Relaxed point defects in InCdAsTe (Pmc21)

Each is one defect in a periodic cell, named by the atoms that it adds and removes. Nearby atoms may have rearranged, and its site needn't be the most stable one. Unless it was free, the lattice is the bulk crystal's, which may come from another functional.

One Te vacancy (As12Cd12In12Te11, charge +2), relaxed in r2SCAN+rVV10:
47
Lattice="-4.406 -8.9788 0 -8.812 8.9788 0 0 0 -12.593" pbc="T T T"
Cd -4.416 2.085 -12.563
Cd -4.747 -6.888 -12.208
Cd -8.473 2.07 -12.222
Te -8.815 -4.464 -11.126
Te -4.363 -4.397 -11.102
Te -8.85 4.565 -11.121
As -4.406 0.02 -10.986
As -8.816 -0.092 -10.93
As -8.801 8.894 -10.937
In -6.586 0.045 -9.49
In -2.225 0.039 -9.497
In -11.012 0.06 -9.486
Cd -6.61 -4.678 -9.365
Cd -6.617 4.301 -9.367
Cd -11.01 4.323 -9.31
Te -6.598 -2.275 -7.909
Te -2.199 -2.253 -7.875
As -11.012 2.139 -7.887
As -6.604 2.137 -7.88
As -2.207 2.131 -7.885
Te -6.615 6.714 -7.914
In -4.4 -6.98 -6.439
In -8.816 2.016 -6.434
In -4.405 2.014 -6.392
Cd -8.808 -2.109 -6.215
Cd -4.42 -2.12 -6.172
Cd -8.802 6.868 -6.178
Te -4.432 -4.608 -4.816
Te -8.782 4.394 -4.793
Te -4.412 4.427 -4.827
As -4.428 -8.945 -4.674
As -8.782 0.027 -4.702
As -4.404 0.006 -4.685
In -11.004 -0.381 -3.452
Cd -2.216 -3.944 -3.314
In -6.591 -0.103 -3.234
In -2.229 -0.061 -3.214
Cd -6.638 -4.262 -3.078
Cd -6.579 4.712 -3.044
Te -6.565 -6.696 -1.662
Te -6.657 2.255 -1.678
As -6.605 -2.136 -1.578
As -10.99 -2.119 -1.525
As -2.225 -2.093 -1.532
In -8.764 -2.06 -0.069
In -4.448 -1.99 -0.067
In -8.816 6.956 -0.112

One As vacancy (As11Cd12In12Te12, charge -3), loosely relaxed in r2SCAN+rVV10:
47
Lattice="-4.406 -8.9788 0 -8.812 8.9788 0 0 0 -12.593" pbc="T T T"
Cd -4.376 -6.901 -12.474
Cd -4.301 1.97 -12.521
Cd -8.867 2.184 -12.51
As -4.288 -0.253 -11.15
Te -8.823 4.709 -11.243
Te -8.809 -4.483 -11.148
Te -4.447 -4.51 -10.975
As -13.145 -0.031 -10.95
As -8.785 0.036 -11.01
In -6.51 0.055 -9.651
In -2.166 0.078 -9.581
In -10.97 0.14 -9.498
Cd -10.917 4.348 -9.383
Cd -6.687 4.269 -9.445
Cd -6.688 -4.718 -9.276
Te -10.985 -2.265 -7.955
Te -6.578 -2.217 -7.93
Te -2.162 -2.218 -7.877
As -6.611 2.126 -7.918
As -2.236 2.082 -7.828
As -10.968 2.206 -7.844
In -4.391 -6.968 -6.369
In -4.453 1.926 -6.329
In -8.793 2.136 -6.339
Cd -8.801 -2.039 -6.2
Cd -4.398 -2.034 -6.122
Cd -8.736 6.871 -6.126
Te -4.502 4.445 -4.851
Te -4.469 -4.536 -4.8
As -13.152 0.028 -4.653
As -8.736 0.076 -4.687
Te -9.026 4.505 -4.599
As -4.24 0.011 -4.526
In -10.942 -0.054 -3.233
In -6.526 -0.125 -3.238
Cd -6.726 -4.364 -3.038
Cd -6.676 4.716 -3.028
In -1.978 -0.648 -2.947
Cd -2.696 -3.738 -2.596
Te -2.139 2.099 -1.708
Te -11.022 2.407 -1.705
As -6.646 -2.176 -1.552
Te -6.579 2.236 -1.607
As -11.062 -2.096 -1.54
In -4.183 -2.467 -0.42
In -9.203 7.225 -0.414
In -8.852 -2.002 -0.099

One As vacancy (As11Cd12In12Te12, charge -2, atomic moments summing to 0.5 μB), loosely relaxed in r2SCAN+rVV10:
47
Lattice="-4.406 -8.9788 0 -8.812 8.9788 0 0 0 -12.593" pbc="T T T"
Cd -4.329 -6.954 -12.59
Cd -4.381 1.972 -12.56
Te -8.794 -4.499 -11.186
As -8.815 8.866 -11.086
Te -4.461 -4.571 -11.026
As -4.373 -0.142 -11.034
As -8.831 -0.001 -11.028
Te -8.766 4.467 -11.047
In -6.604 0.039 -9.584
In -2.164 0.049 -9.556
In -11.051 0.066 -9.56
Cd -6.541 4.254 -9.359
Cd -6.686 -4.728 -9.304
Cd -11.005 4.326 -9.326
Te -10.976 -2.27 -7.955
Te -6.62 -2.261 -7.924
Te -2.185 -2.232 -7.868
As -10.996 2.141 -7.878
As -6.618 2.099 -7.901
As -2.186 2.093 -7.84
In -4.43 1.967 -6.411
In -8.803 2.135 -6.36
In -4.364 -6.838 -6.316
Cd -8.82 -2.044 -6.163
Cd -4.447 -2.163 -6.123
Cd -8.728 6.848 -6.149
Te -4.382 4.42 -4.865
As -4.426 0.013 -4.694
As -13.166 0.059 -4.729
As -8.818 0.084 -4.679
Te -8.972 4.468 -4.684
Te -4.199 -4.495 -4.584
In -2.173 -0.456 -3.323
In -6.61 -0.114 -3.237
In -11.021 0.087 -3.203
Cd -6.576 -4.454 -3.07
Cd -6.632 4.706 -3.147
Cd -2.286 -3.026 -2.114
Te -11.031 2.602 -1.771
Te -2.184 2.001 -1.714
As -6.66 -2.226 -1.601
As -11.021 -2.084 -1.637
Te -6.62 2.251 -1.644
In -4.357 -2.252 -0.156
In -8.944 6.76 -0.208
In -8.849 -2.034 -0.105
Cd -8.936 2.091 -0.001

One Cd vacancy (As12Cd11In12Te12, charge -2), relaxed in r2SCAN+rVV10:
47
Lattice="-4.406 -8.9788 0 -8.812 8.9788 0 0 0 -12.593" pbc="T T T"
In -4.39 -2.098 -12.578
Cd -8.886 2.123 -12.543
Cd -4.327 2.076 -12.549
Te -4.413 -4.628 -11.305
As -4.421 -8.58 -11.239
Te -8.806 -4.431 -11.101
Te -8.818 4.615 -11.132
As -8.824 0.021 -10.975
As -4.402 -0.004 -10.964
In -11.141 0.11 -9.64
In -2.098 0.101 -9.627
In -6.613 0.065 -9.527
Cd -6.492 -4.679 -9.43
Cd -2.311 -4.659 -9.447
Cd -6.634 4.327 -9.361
Te -2.2 -2.227 -7.967
Te -6.592 -2.263 -7.906
Te -11.03 -2.197 -7.937
As -6.61 2.147 -7.872
As -2.193 2.141 -7.889
As -11.026 2.154 -7.906
In -4.403 -6.956 -6.374
In -8.833 2.026 -6.401
In -4.393 2.017 -6.39
Cd -8.827 -2.109 -6.183
Cd -4.37 -2.11 -6.165
Cd -8.839 6.893 -6.18
Te -4.393 -4.558 -4.756
Te -8.836 4.424 -4.792
Te -4.379 4.418 -4.772
As -8.814 0.017 -4.676
As -4.382 0.016 -4.658
As -4.407 -8.964 -4.646
In -6.603 -0.111 -3.219
In -11.002 0.018 -3.162
In -2.206 -0.009 -3.123
Cd -6.623 4.689 -3.029
Cd -6.611 -4.481 -2.905
Cd -2.189 -4.447 -2.905
As -6.589 -2.182 -1.556
As -2.206 -2.164 -1.557
As -11.03 -2.113 -1.561
Te -6.601 2.234 -1.618
Te -6.358 -6.816 -1.387
Te -11.233 2.179 -1.42
In -8.81 -2.005 -0.085
In -8.834 7.126 -0.025

One In vacancy (As12Cd12In11Te12, charge -3), relaxed in r2SCAN+rVV10:
47
Lattice="-4.406 -8.9788 0 -8.812 8.9788 0 0 0 -12.593" pbc="T T T"
Cd -8.82 2.091 -12.498
Cd -4.44 -6.76 -12.39
Cd -4.377 1.918 -12.378
Te -4.432 -4.21 -11.288
Te -8.813 -4.474 -11.121
As -4.415 -0.339 -11.117
Te -8.812 4.572 -11.109
As -8.8 -0.022 -10.97
As -0.029 0.009 -10.999
In -11.037 0.104 -9.566
In -6.493 0.093 -9.604
In -2.327 0.112 -9.608
Cd -6.484 -4.685 -9.453
Cd -2.363 -4.663 -9.483
Cd -6.601 4.285 -9.361
Te -11.012 -2.229 -7.933
Te -6.617 -2.248 -7.933
Te -2.199 -2.241 -7.947
As -6.601 2.12 -7.863
As -11.025 2.184 -7.905
As -2.201 2.157 -7.887
In -4.411 -6.932 -6.384
In -8.822 2.01 -6.404
In -4.392 1.995 -6.361
Cd -8.807 -2.107 -6.185
Cd -4.406 -2.111 -6.188
Cd -8.83 6.891 -6.203
Te -4.399 -4.551 -4.753
Te -8.809 4.425 -4.817
Te -4.371 4.422 -4.783
As -4.407 -8.957 -4.685
As -8.796 0.015 -4.674
As -4.394 -0.012 -4.637
In -11.013 -0.073 -3.234
In -6.614 -0.206 -3.139
In -2.172 -0.18 -3.14
Cd -2.154 -4.162 -2.963
Cd -6.606 4.656 -3.028
Cd -6.632 -4.185 -2.899
As -11.003 -2.131 -1.569
Te -6.578 2.224 -1.608
Te -2.213 2.237 -1.627
Te -11.037 2.263 -1.633
As -2.375 -2.111 -1.391
As -6.409 -2.108 -1.345
In -8.735 -2.03 -0.15
In -8.878 6.993 -0.185

One In vacancy (As12Cd12In11Te12, charge -2, atomic moments summing to 0.6 μB), relaxed in r2SCAN+rVV10:
47
Lattice="-4.406 -8.9788 0 -8.812 8.9788 0 0 0 -12.593" pbc="T T T"
Cd -8.795 2.088 -12.492
Cd -4.448 -6.738 -12.375
Cd -4.374 1.918 -12.39
Te -4.419 -4.166 -11.323
Te -8.805 -4.478 -11.123
As -4.389 -0.33 -11.118
Te -8.818 4.566 -11.099
As -4.429 -8.931 -10.96
As -8.79 -0.022 -10.963
In -6.496 0.061 -9.594
In -2.33 0.112 -9.579
Cd -6.466 -4.683 -9.471
Cd -2.382 -4.658 -9.485
In -11.022 0.099 -9.537
Cd -6.596 4.279 -9.359
Te -6.617 -2.261 -7.931
Te -11.012 -2.24 -7.928
Te -2.196 -2.246 -7.947
As -6.606 2.11 -7.871
As -11.03 2.191 -7.902
As -2.203 2.172 -7.889
In -4.42 -6.944 -6.39
In -8.833 2.015 -6.4
In -4.399 2.011 -6.372
Cd -8.813 -2.105 -6.181
Cd -4.4 -2.108 -6.198
Cd -8.835 6.883 -6.206
Te -4.435 -4.552 -4.776
Te -8.815 4.432 -4.797
Te -4.394 4.426 -4.783
As -4.408 -8.968 -4.684
As -8.807 0.017 -4.674
As -4.417 -0.004 -4.659
In -11.019 -0.075 -3.227
In -2.206 -0.104 -3.18
In -6.623 -0.193 -3.146
Cd -2.221 -4.28 -3.008
Cd -6.611 4.648 -3.013
Cd -6.654 -4.183 -2.918
Te -6.612 -6.725 -1.62
As -11.01 -2.133 -1.562
Te -11.035 2.236 -1.596
Te -6.571 2.219 -1.606
As -2.225 -2.133 -1.508
As -6.418 -2.111 -1.369
In -8.74 -2.035 -0.118
In -8.834 7.012 -0.074

One interstitial Te atom (As12Cd12In12Te13, charge -2), loosely relaxed in r2SCAN+rVV10:
49
Lattice="-4.406 -8.9788 0 -8.812 8.9788 0 0 0 -12.593" pbc="T T T"
Cd -8.745 2.095 -12.498
Cd -4.459 2.018 -12.415
Te -4.355 -4.395 -11.459
Te -8.827 -4.415 -11.159
Te -8.755 4.589 -11.172
As -8.808 -0.004 -11.012
As -4.42 -0.088 -10.948
As -13.161 0.072 -10.949
Cd -6.607 -4.571 -9.468
In -10.937 -0.045 -9.496
In -6.64 0.143 -9.539
In -2.187 0.175 -9.526
Cd -10.919 4.187 -9.448
Cd -6.594 4.29 -9.363
Te -2.034 -2.084 -7.971
Te -6.754 -2.039 -7.883
As -10.924 1.941 -7.867
As -6.646 2.17 -7.885
As -2.361 2.165 -7.863
Te -6.606 6.64 -7.888
Te -4.342 -4.556 -7.808
In -4.443 -6.877 -6.354
In -8.795 1.911 -6.426
In -4.493 1.892 -6.418
Cd -8.787 6.941 -6.152
Cd -4.393 -2.268 -6.098
Cd -8.872 -2.089 -6.115
Te -8.863 4.415 -4.865
Te -4.4 4.373 -4.829
As -4.394 -8.894 -4.667
As -4.45 -0.079 -4.68
As -8.81 0.011 -4.615
Te -4.449 -4.564 -4.265
In -2.224 -0.046 -3.285
In -11.01 -0.068 -3.21
In -6.619 -0.093 -3.203
Cd -6.646 4.694 -3.145
Cd -6.789 -4.318 -2.852
Cd -2.083 -4.246 -2.893
Te -6.57 2.275 -1.657
As -11.048 -2.147 -1.595
As -2.141 -2.023 -1.566
Te -10.919 2.226 -1.621
Te -2.278 2.167 -1.567
As -6.683 -2.091 -1.54
In -4.41 -1.966 -0.2
In -8.861 -1.969 -0.108
In -8.799 7.081 -0.059
Cd -4.367 -6.917 -0.012

One interstitial Te atom (As12Cd12In12Te13, charge -1, atomic moments summing to 0.6 μB), loosely relaxed in r2SCAN+rVV10:
49
Lattice="-4.406 -8.9788 0 -8.812 8.9788 0 0 0 -12.593" pbc="T T T"
Cd -8.707 2.055 -12.478
Cd -4.479 2.051 -12.435
Te -4.299 -4.392 -11.39
Te -8.601 4.594 -11.227
Te -8.76 -4.423 -11.131
As -4.425 -8.879 -11.009
As -4.449 -0.057 -10.965
As -8.815 -0.019 -10.957
In -11.033 0.081 -9.574
Cd -10.782 4.339 -9.568
Cd -6.518 -4.695 -9.454
In -6.631 0.05 -9.497
In -2.231 0.191 -9.546
Cd -6.505 4.29 -9.309
Te -10.924 -2.241 -7.953
Te -2.009 -2.077 -7.993
Te -6.564 -2.227 -7.883
As -11.031 2.047 -7.865
As -6.703 2.124 -7.887
As -2.446 2.142 -7.825
Te -4.135 -4.749 -7.741
In -4.587 1.902 -6.384
In -8.862 2.04 -6.411
In -4.675 -6.92 -6.18
Cd -8.77 -2.113 -6.174
Cd -8.694 6.954 -6.228
Cd -4.281 -2.258 -6.079
Te -8.9 4.478 -4.865
Te -4.475 4.386 -4.836
As -4.431 -0.074 -4.668
As -8.788 0.021 -4.706
As -13.197 0.008 -4.616
Te -4.569 -4.528 -4.262
In -10.945 -0.076 -3.228
In -6.629 -0.1 -3.226
In -2.228 -0.07 -3.239
Cd -6.692 4.702 -3.112
Cd -2.155 -4.28 -2.929
Cd -6.907 -4.287 -2.83
Te -6.577 2.266 -1.686
As -11.057 -2.131 -1.588
As -2.198 -2.075 -1.561
Te -10.882 2.216 -1.626
Te -2.283 2.188 -1.579
As -6.72 -2.074 -1.517
In -4.448 -1.968 -0.178
Cd -4.362 -6.875 -0.057
In -8.892 -1.973 -0.066
In -8.831 7.081 -0.095

One interstitial As atom (As13Cd12In12Te12, charge +1), relaxed in r2SCAN+rVV10:
49
Lattice="-4.406 -8.9788 0 -8.812 8.9788 0 0 0 -12.593" pbc="T T T"
Cd -4.346 -7.002 -12.571
In -4.972 -1.359 -12.54
Cd -8.742 2.133 -12.492
Cd -4.42 2.311 -12.547
As -2.7 -2.479 -12.166
Te -4.375 -4.441 -11.342
Te -8.74 -4.288 -11.114
Te -8.74 4.538 -11.095
As -8.885 0.057 -10.963
As -8.846 8.885 -11.044
As -4.626 0.447 -10.751
In -2.272 0.004 -9.614
In -11.097 0.044 -9.528
In -6.818 0.2 -9.364
Cd -11.056 4.188 -9.427
Cd -6.539 4.274 -9.371
Cd -6.618 -4.649 -9.313
Te -2.228 -2.309 -8.026
As -2.165 2.093 -7.952
Te -6.552 -2.215 -7.947
As -11.049 2.098 -7.873
Te -6.589 6.711 -7.947
As -6.622 2.224 -7.753
In -4.428 -6.986 -6.396
In -4.341 2.016 -6.401
In -8.852 2.074 -6.393
Cd -8.841 6.915 -6.302
Cd -8.785 -2.133 -6.246
Cd -4.354 -2.091 -6.215
Te -4.396 -4.558 -4.856
Te -8.746 4.469 -4.903
Te -8.693 -4.564 -4.841
As -8.826 0.009 -4.791
As -4.39 -0.004 -4.695
As -0.024 -0.023 -4.705
In -11 -0.133 -3.33
In -6.652 -0.029 -3.348
In -2.213 -0.187 -3.227
Cd -10.955 4.38 -3.22
Cd -6.536 4.617 -3.161
Cd -6.525 -4.39 -3.017
As -1.751 -2.425 -1.797
As -10.798 -2.189 -1.702
As -6.695 -2.092 -1.69
Te -6.6 2.242 -1.687
Te -10.941 2.114 -1.644
Te -2.192 2.147 -1.622
In -8.469 6.886 -0.164
In -8.771 -1.901 -0.092

One interstitial As atom (As13Cd12In12Te12, charge -1), loosely relaxed in r2SCAN+rVV10:
49
Lattice="-4.406 -8.9788 0 -8.812 8.9788 0 0 0 -12.593" pbc="T T T"
In -4.449 -2.171 -12.581
Cd -4.467 2.046 -12.494
Cd -4.386 -6.888 -12.408
Te -8.673 4.574 -11.297
As -8.625 -0.127 -11.249
Te -8.778 -4.501 -11.082
As -4.422 -0.067 -10.992
Te -4.376 -4.494 -10.927
As -13.167 -0.036 -10.933
In -10.749 -0.113 -9.785
In -6.619 -0.012 -9.551
In -2.244 0.024 -9.484
Cd -6.631 4.204 -9.381
Cd -10.761 4.355 -9.446
Cd -6.649 -4.8 -9.216
As -10.326 2.044 -8.307
As -3.935 -7.219 -8.064
Te -10.897 -2.304 -7.999
Te -6.555 -2.292 -7.891
Te -2.043 -2.282 -7.855
As -6.796 2.052 -7.9
As -2.439 2.045 -7.743
Cd -8.591 8.257 -7.023
In -4.653 1.972 -6.418
Cd -8.777 -2.103 -6.179
Cd -4.31 -2.006 -6.235
In -8.823 2.05 -6.178
In -4.842 -6.754 -5.75
Te -8.937 4.665 -5.12
Te -4.51 4.402 -4.843
Te -4.506 -4.289 -4.576
As -8.909 -0.043 -4.61
As -4.507 0.017 -4.633
As -0.192 -0.068 -4.491
In -6.687 -0.177 -3.183
In -11.13 -0.099 -3.178
Cd -6.854 4.677 -3.248
In -2.388 -0.207 -3.076
Cd -10.875 4.637 -3.086
Cd -6.819 -4.411 -2.991
Te -6.573 2.266 -1.758
As -6.604 -2.253 -1.561
Te -11.031 2.243 -1.612
As -6.65 6.764 -1.639
As -2.26 -2.264 -1.471
Te -2.199 2.175 -1.545
In -8.825 -2.192 -0.199
In -8.807 7.039 -0.128
Cd -8.744 2.075 -0.009

One interstitial As atom (As13Cd12In12Te12, charge -3), relaxed in r2SCAN+rVV10:
49
Lattice="-4.406 -8.9788 0 -8.812 8.9788 0 0 0 -12.593" pbc="T T T"
Cd -4.457 1.98 -12.492
Te -8 4.335 -11.442
Te -4.783 -4.652 -11.152
As -10.709 3.976 -11.248
Te -4.446 4.453 -11.089
As -4.379 -0.117 -10.96
As -13.096 -0.068 -10.897
As -8.861 -0.135 -10.869
In -10.959 1.419 -10.193
In -6.601 0.171 -9.586
In -2.151 0.228 -9.595
Cd -6.772 -4.711 -9.204
Cd -6.541 4.392 -8.996
Cd -2.305 -4.482 -8.771
Te -11.109 -1.957 -8.194
Te -6.672 -2.21 -7.938
As -6.64 2.088 -7.768
Te -2.271 -1.974 -7.742
As -2.276 2.109 -7.745
As -11.145 2.134 -7.625
Cd -9.034 -2.126 -6.378
In -4.461 1.927 -6.279
In -8.867 2.005 -6.328
Cd -8.665 6.814 -6.259
In -4.528 -7.048 -6.22
Cd -4.556 -2.235 -6.141
Te -4.411 4.44 -4.877
As -8.794 -0.092 -4.752
Te -8.804 4.417 -4.772
Te -4.405 -4.622 -4.672
As -4.403 -0.143 -4.635
As -8.846 8.837 -4.612
In -6.619 -0.274 -3.268
In -10.973 -0.146 -3.298
Cd -6.681 -4.322 -3.057
In -2.217 -0.376 -3.143
Cd -6.57 4.658 -3.081
Cd -2.157 -4.395 -2.976
Te -6.53 2.122 -1.819
Te -2.343 2.122 -1.777
As -10.938 -2.175 -1.633
Te -11.017 2.099 -1.639
As -6.618 -2.238 -1.519
As -2.151 -2.343 -1.374
In -8.819 -2.067 -0.073
Cd -8.66 1.749 -0.056
Cd -4.615 -7.13 -0.04
In -4.436 -2.187 -0.009
In -8.65 6.912 -0.049

One interstitial As atom (As13Cd12In12Te12, charge +2, atomic moments summing to 0.5 μB), loosely relaxed in r2SCAN+rVV10:
49
Lattice="-4.406 -8.9788 0 -8.812 8.9788 0 0 0 -12.593" pbc="T T T"
Cd -4.391 -6.915 -12.478
Cd -8.751 2.082 -12.519
Cd -4.421 2.097 -12.49
As -2.219 -0.444 -12.317
Te -8.809 -4.455 -11.096
Te -8.79 4.473 -11.053
Te -4.402 -4.509 -11.041
As -4.426 -0.063 -10.962
As -8.81 -0.026 -11.031
As -8.814 8.893 -10.951
In -10.896 0.098 -9.466
In -6.75 0.098 -9.446
Cd -6.645 -4.667 -9.324
In -2.228 0.052 -9.311
Cd -10.996 4.315 -9.319
Cd -6.574 4.315 -9.311
Te -11.011 -2.228 -7.923
Te -6.606 -2.237 -7.921
Te -2.204 -2.291 -7.844
As -11.015 2.157 -7.849
As -6.622 2.159 -7.837
As -2.22 2.182 -7.808
In -4.401 -6.954 -6.37
In -8.823 2.036 -6.346
In -4.429 2.017 -6.347
Cd -8.811 -2.064 -6.198
Cd -4.441 -2.087 -6.171
Cd -8.78 6.902 -6.177
Te -4.439 4.443 -4.869
Te -4.447 -4.536 -4.819
Te -8.828 4.462 -4.791
As -13.191 0.024 -4.678
As -8.809 0.019 -4.668
As -4.418 0.007 -4.669
In -2.193 -0.019 -3.293
In -11.005 -0.039 -3.233
In -6.611 -0.039 -3.233
Cd -2.244 -4.459 -3.126
Cd -6.68 -4.303 -3.114
Cd -6.596 4.66 -3.081
Te -6.592 -6.687 -1.642
As -10.927 -2.142 -1.634
As -6.676 -2.144 -1.64
As -2.16 -2.131 -1.58
Te -10.997 2.231 -1.567
Te -6.576 2.26 -1.637
In -4.593 -2.23 -0.071
In -8.799 -2.083 -0.075
In -8.594 6.76 -0.061

One interstitial As atom (As13Cd12In12Te12, charge -2, atomic moments summing to 0.6 μB), relaxed in r2SCAN+rVV10:
49
Lattice="-4.406 -8.9788 0 -8.812 8.9788 0 0 0 -12.593" pbc="T T T"
In -4.451 -2.198 -12.583
Cd -4.436 2.005 -12.497
Te -8.052 4.336 -11.421
Te -4.811 -4.649 -11.154
As -10.755 3.923 -11.224
Te -4.461 4.458 -11.065
As -4.391 -0.097 -10.972
As -13.12 -0.069 -10.916
As -8.819 -0.087 -10.931
In -10.953 1.358 -10.156
In -6.6 0.135 -9.558
In -2.164 0.177 -9.585
Cd -6.778 -4.702 -9.188
Cd -6.554 4.412 -9
Cd -2.285 -4.484 -8.756
Te -11.107 -1.932 -8.217
Te -6.677 -2.212 -7.924
As -6.641 2.096 -7.784
As -2.266 2.095 -7.765
Te -2.261 -1.985 -7.731
As -11.131 2.141 -7.611
Cd -9.053 -2.131 -6.386
In -4.457 1.905 -6.292
In -8.853 1.966 -6.309
Cd -8.642 6.822 -6.263
In -4.523 -7.095 -6.217
Cd -4.55 -2.24 -6.138
Te -4.411 4.433 -4.904
Te -8.811 4.413 -4.8
Te -4.417 -4.641 -4.703
As -8.799 -0.12 -4.732
As -4.4 -0.15 -4.633
As -8.848 8.815 -4.584
In -6.616 -0.253 -3.264
In -10.975 -0.108 -3.272
Cd -6.686 -4.321 -3.063
In -2.228 -0.347 -3.126
Cd -6.58 4.698 -3.104
Cd -2.171 -4.388 -2.997
Te -6.478 2.16 -1.853
Te -2.318 2.139 -1.765
As -10.951 -2.148 -1.618
Te -10.99 2.134 -1.626
As -6.625 -2.223 -1.521
As -2.175 -2.336 -1.377
In -8.825 -2.092 -0.052
Cd -8.595 1.78 -0.118
Cd -4.579 -7.113 -0.046
In -8.674 6.884 -0.037

Te in place of one In atom (As12Cd12In11Te13, charge +1), loosely relaxed in r2SCAN+rVV10:
48
Lattice="-4.406 -8.9788 0 -8.812 8.9788 0 0 0 -12.593" pbc="T T T"
Cd -4.428 -6.9 -12.495
Cd -8.809 2.063 -12.5
Cd -4.404 2.107 -12.504
Te -8.792 -4.423 -11.116
Te -4.41 -4.45 -11.108
Te -8.821 4.53 -11.126
As -8.636 -0.07 -11.015
As -0.18 -0.062 -10.999
As -4.399 -0.006 -11.013
Te -11.028 0.109 -9.557
In -6.516 0.095 -9.496
In -2.304 0.076 -9.467
Cd -11.022 4.306 -9.379
Cd -6.608 4.282 -9.423
Cd -6.605 -4.673 -9.349
Te -2.206 -2.266 -7.917
Te -11.014 -2.241 -7.882
Te -6.586 -2.237 -7.928
As -6.606 2.172 -7.865
As -2.227 2.153 -7.855
As -11.042 2.216 -7.741
In -4.417 2.029 -6.362
In -4.486 -6.953 -6.318
In -8.764 2.015 -6.333
Cd -8.731 -2.079 -6.159
Cd -4.406 -2.098 -6.182
Cd -8.872 6.92 -6.155
Te -4.37 -4.539 -4.806
Te -8.802 4.448 -4.824
Te -4.412 4.44 -4.818
As -4.404 0.011 -4.683
As -4.412 -8.961 -4.636
As -8.804 0.011 -4.646
In -11.013 -0.064 -3.208
In -6.587 -0.074 -3.216
In -2.225 -0.067 -3.212
Cd -6.589 -4.299 -3.083
Cd -2.184 -4.307 -3.041
Cd -6.615 4.67 -3.047
Te -6.612 -6.717 -1.636
As -6.57 -2.155 -1.594
As -11.014 -2.136 -1.572
As -2.227 -2.141 -1.581
Te -11.017 2.244 -1.601
Te -6.604 2.25 -1.626
In -8.78 -2.06 -0.146
In -4.407 -2.041 -0.076
In -8.832 6.919 -0.131

Cd in place of one Te atom (As12Cd13In12Te11, charge -2), loosely relaxed in r2SCAN+rVV10:
48
Lattice="-4.406 -8.9788 0 -8.812 8.9788 0 0 0 -12.593" pbc="T T T"
Cd -4.418 -7.003 -12.568
In -4.386 -2.039 -12.544
Cd -8.872 2.148 -12.485
Cd -4.328 2.225 -12.504
Cd -4.594 -4.551 -11.605
As -8.83 0.011 -11.006
As -4.413 0.124 -10.995
Te -9.132 4.488 -10.952
As -8.833 8.885 -11.024
Te -8.523 -4.41 -10.943
In -11.05 0.124 -9.562
In -6.618 0.185 -9.559
In -2.217 0.159 -9.552
Cd -6.638 4.323 -9.52
Cd -3.068 -4.642 -9.199
Cd -5.949 -4.675 -9.108
Te -6.69 -2.169 -7.986
Te -2.227 -2.192 -7.967
Te -6.625 6.732 -7.998
As -11.056 2.175 -7.894
As -6.641 2.229 -7.883
As -2.216 2.131 -7.794
In -4.396 -7.055 -6.357
In -8.856 2.032 -6.424
In -4.461 2.02 -6.378
Cd -4.47 -2.03 -6.282
Cd -8.826 6.856 -6.255
Cd -8.865 -2.089 -6.219
Te -4.422 -4.524 -4.896
Te -8.832 4.432 -4.816
Te -4.409 4.452 -4.806
As -8.841 0.023 -4.713
As -4.488 0.004 -4.683
As -8.798 8.908 -4.662
In -2.245 -0.142 -3.296
In -11.009 -0.159 -3.214
In -6.678 -0.099 -3.214
Cd -6.583 -4.263 -3.051
Cd -2.266 -4.269 -3.074
Cd -6.628 4.661 -3.043
Te -2.203 2.19 -1.757
Te -11.009 2.21 -1.718
As -2.222 -2.124 -1.571
Te -6.613 2.256 -1.577
As -11.007 -2.192 -1.505
As -6.583 -2.115 -1.543
In -8.851 6.816 -0.055
In -8.77 -2.079 -0.044

Cd in place of one Te atom (As12Cd13In12Te11, charge -1, atomic moments summing to 0.5 μB), relaxed in r2SCAN+rVV10:
48
Lattice="-4.406 -8.9788 0 -8.812 8.9788 0 0 0 -12.593" pbc="T T T"
Cd -4.406 -7.082 -12.558
Cd -8.863 2.148 -12.457
Cd -4.369 2.227 -12.479
Cd -4.563 -4.493 -11.609
As -8.83 0.002 -10.993
As -4.418 0.078 -11.032
Te -9.124 4.519 -10.962
As -8.835 8.865 -10.967
Te -8.54 -4.395 -10.945
In -6.606 0.114 -9.561
In -11.032 0.086 -9.53
In -2.249 0.096 -9.542
Cd -6.639 4.306 -9.494
Cd -2.967 -4.714 -9.27
Cd -6.001 -4.727 -9.168
Te -2.262 -2.256 -7.967
Te -6.627 -2.221 -7.957
Te -6.626 6.707 -7.968
As -11.058 2.148 -7.881
As -6.636 2.181 -7.908
As -2.212 2.098 -7.814
In -4.402 -7.056 -6.358
In -8.845 2.036 -6.426
In -4.457 2.03 -6.391
Cd -8.852 6.839 -6.255
Cd -8.844 -2.097 -6.22
Cd -4.441 -2.022 -6.214
Te -4.422 -4.54 -4.885
Te -8.83 4.423 -4.813
Te -4.411 4.444 -4.811
As -8.85 0.029 -4.721
As -4.46 0.048 -4.658
As -8.806 8.911 -4.671
In -2.221 -0.065 -3.263
In -11.019 -0.123 -3.215
In -6.681 -0.03 -3.232
Cd -6.585 -4.227 -3.067
Cd -2.265 -4.249 -3.078
Cd -6.625 4.684 -3.047
Te -6.601 -6.706 -1.684
Te -11.02 2.249 -1.678
As -6.625 -2.062 -1.59
As -2.22 -2.086 -1.595
Te -6.626 2.291 -1.57
As -11.022 -2.164 -1.515
In -8.788 -2.064 -0.054
In -4.422 -2.023 -0.064
In -8.86 6.84 -0.068
